Relaxed surfaces of Ca4Bi2O (I4/mmm)

Miller indices refer to the conventional cell with roughly a = 4.7 Å, c = 16.5 Å. A slab's termination, or an adsorbate's site, needn't be the most stable one. Unless it was free, the lattice is the bulk crystal's, which may come from another functional.

A (001) slab (4 Bi, 8 Ca and 2 O atoms), relaxed in r2SCAN:
14
Lattice="4.7352 0 0 0 4.7352 0 0 0 28.6605" pbc="T T F"
Ca 0 0 7.615
Bi 2.368 2.368 7.794
O 0 0 10.061
Ca 2.368 0 10.145
Ca 0 2.368 10.145
Bi 2.368 2.368 12.499
Ca 0 0 12.93
Ca 2.368 2.368 15.73
Bi 0 0 16.161
Ca 2.368 0 18.516
Ca 0 2.368 18.516
O 2.368 2.368 18.6
Bi 0 0 20.867
Ca 2.368 2.368 21.046
